Relaxed structures: Fm-3m Cu(111) on Pm-3m TiRe(100)

5 cells of Cu(111) on 3 of TiRe(100), with [1-21] along [011]; the film is strained by +4.1% and +0.2% in the plane and −1.3% along its normal. The learned potential PET-MAD placed the film on the substrate, for up to three pairs of terminations. DFT then relaxed up to 6 Å on each side of the interface, with the rest of the substrate held and the rest of the film rigid, and the same atoms of each slab alone.

The interface (30 Cu, 12 Re and 12 Ti atoms), relaxed in r2SCAN+rVV10:
54
Lattice="3.0969 3.0969 0 -6.1938 3.0969 0 0 0 35.84" pbc="T T F"
Ti -6.191 3.098 6.503
Ti -3.094 3.098 6.503
Ti 0.003 3.098 6.503
Re -1.548 1.548 7.866
Re 1.549 1.548 7.866
Re -1.548 4.645 7.866
Ti 0.002 0.004 9.507
Ti -3.095 3.101 9.507
Ti 0.002 3.101 9.507
Re -1.548 1.549 11.033
Re 1.549 1.549 11.033
Re -1.548 4.646 11.033
Ti -3.092 3.104 12.586
Ti -0.001 3.097 12.581
Ti 3.091 3.09 12.585
Re -1.552 1.548 14.131
Re 1.515 1.524 14.148
Re -1.52 4.671 14.152
Ti 3.019 3.018 15.649
Ti -0.01 3.095 15.646
Ti -3.024 3.179 15.66
Re -1.551 1.519 17.223
Re -1.196 4.918 17.238
Re 1.167 1.303 17.251
Cu -2.304 3.612 19.114
Cu 2.191 2.579 19.193
Cu -0.29 1.901 19.384
Cu -4.706 3.083 19.433
Cu 0.204 4.286 19.373
Cu -1.77 2.338 21.323
Cu -3.6 4.216 21.303
Cu 0.095 0.484 21.383
Cu 0.757 2.947 21.371
Cu -1.159 4.775 21.368
Cu -3.163 2.796 23.346
Cu -1.307 0.944 23.372
Cu 1.187 1.546 23.366
Cu -0.681 3.403 23.362
Cu -2.547 5.265 23.368
Cu -2.713 1.377 25.379
Cu -0.235 1.996 25.379
Cu 2.242 2.615 25.379
Cu -4.571 3.235 25.379
Cu -2.093 3.854 25.379
Cu 0.197 0.572 27.384
Cu -1.661 2.43 27.384
Cu 0.817 3.049 27.384
Cu -3.519 4.288 27.384
Cu -1.041 4.907 27.384
Cu -1.223 1.01 29.375
Cu 1.254 1.63 29.375
Cu -3.081 2.868 29.375
Cu -0.604 3.488 29.375
Cu -2.462 5.346 29.375

The strained slab of Fm-3m Cu(111) alone (30 Cu atoms), relaxed in r2SCAN+rVV10:
30
Lattice="3.0969 3.0969 0 -6.1938 3.0969 0 0 0 23.04" pbc="T T F"
Cu -0.353 1.895 6.52
Cu 2.124 2.514 6.521
Cu -4.689 3.135 6.52
Cu -2.207 3.757 6.521
Cu 0.269 4.373 6.521
Cu 0.096 0.489 8.515
Cu -1.761 2.347 8.515
Cu 0.716 2.966 8.515
Cu -3.619 4.205 8.516
Cu -1.141 4.825 8.515
Cu -1.314 0.941 10.52
Cu 1.166 1.559 10.519
Cu -3.171 2.799 10.52
Cu -0.693 3.418 10.52
Cu -2.551 5.276 10.52
Cu -2.723 1.391 12.524
Cu -0.245 2.01 12.524
Cu 2.232 2.63 12.524
Cu -4.581 3.249 12.524
Cu -2.103 3.869 12.524
Cu 0.187 0.586 14.529
Cu -1.671 2.444 14.529
Cu 0.807 3.064 14.529
Cu -3.529 4.302 14.529
Cu -1.051 4.922 14.529
Cu -1.233 1.024 16.52
Cu 1.244 1.644 16.52
Cu -3.091 2.883 16.52
Cu -0.614 3.502 16.52
Cu -2.472 5.36 16.52

The interface (30 Cu, 12 Re and 12 Ti atoms), relaxed in r2SCAN+rVV10:
54
Lattice="3.0969 3.0969 0 -6.1938 3.0969 0 0 0 35.84" pbc="T T F"
Re -1.545 1.552 6.536
Re 1.552 1.552 6.536
Re -1.545 4.649 6.536
Ti 0.001 0.003 7.907
Ti -3.096 3.099 7.907
Ti 0.001 3.099 7.907
Re -1.55 1.55 9.447
Re 1.547 1.55 9.447
Re -1.55 4.647 9.447
Ti -0.002 0.002 11.002
Ti -3.098 3.099 11.002
Ti -0.001 3.099 11.002
Re -1.551 1.551 12.535
Re 1.546 1.551 12.536
Re -1.55 4.648 12.536
Ti -0.004 0.002 14.085
Ti -3.102 3.1 14.088
Ti -0.004 3.099 14.089
Re -1.555 1.55 15.666
Re 1.542 1.551 15.68
Re -1.555 4.648 15.676
Ti -3.109 3.103 17.093
Ti -0.007 3.095 17.107
Ti 3.088 3.1 17.085
Cu -4.545 4.535 18.929
Cu -1.899 4.99 19.061
Cu -0.848 0.872 19.3
Cu -2.588 2.602 19.461
Cu -0.133 3.26 19.545
Cu -3.446 5.491 21.16
Cu 0.317 1.764 21.343
Cu -4.112 3.063 21.254
Cu -2.162 1.205 21.441
Cu -1.599 3.719 21.395
Cu 1.362 2.852 23.341
Cu -5.485 3.467 23.318
Cu -3.032 4.128 23.32
Cu -1.114 2.275 23.365
Cu -0.526 4.765 23.357
Cu -0.69 0.844 25.358
Cu -2.548 2.702 25.358
Cu -0.071 3.322 25.358
Cu -4.406 4.561 25.358
Cu -1.929 5.18 25.358
Cu -2.116 1.278 27.363
Cu 0.362 1.897 27.363
Cu -3.974 3.136 27.363
Cu -1.496 3.756 27.363
Cu -3.354 5.614 27.363
Cu -1.059 2.336 29.354
Cu 1.419 2.955 29.354
Cu -5.394 3.575 29.354
Cu -2.917 4.194 29.354
Cu -0.439 4.813 29.354

The slab of Pm-3m TiRe(100) alone (12 Re and 12 Ti atoms), relaxed in r2SCAN+rVV10:
24
Lattice="3.0969 3.0969 0 -6.1938 3.0969 0 0 0 24" pbc="T T F"
Re -1.545 1.552 6.731
Re 1.552 1.552 6.731
Re -1.545 4.649 6.731
Ti 0.001 0.003 8.102
Ti -3.096 3.099 8.102
Ti 0.001 3.099 8.102
Re -1.55 1.55 9.643
Re 1.547 1.55 9.643
Re -1.55 4.647 9.643
Ti -0.002 0.002 11.197
Ti -3.098 3.099 11.197
Ti -0.001 3.099 11.197
Re -1.548 1.55 12.735
Re 1.55 1.55 12.736
Re -1.549 4.647 12.736
Ti -6.191 3.098 14.276
Ti -3.095 3.098 14.276
Ti 0.002 3.098 14.276
Re -1.543 1.549 15.902
Re -4.64 4.646 15.901
Re -1.544 4.646 15.901
Ti -6.191 3.098 17.265
Ti -3.093 3.098 17.265
Ti 0.003 3.099 17.265
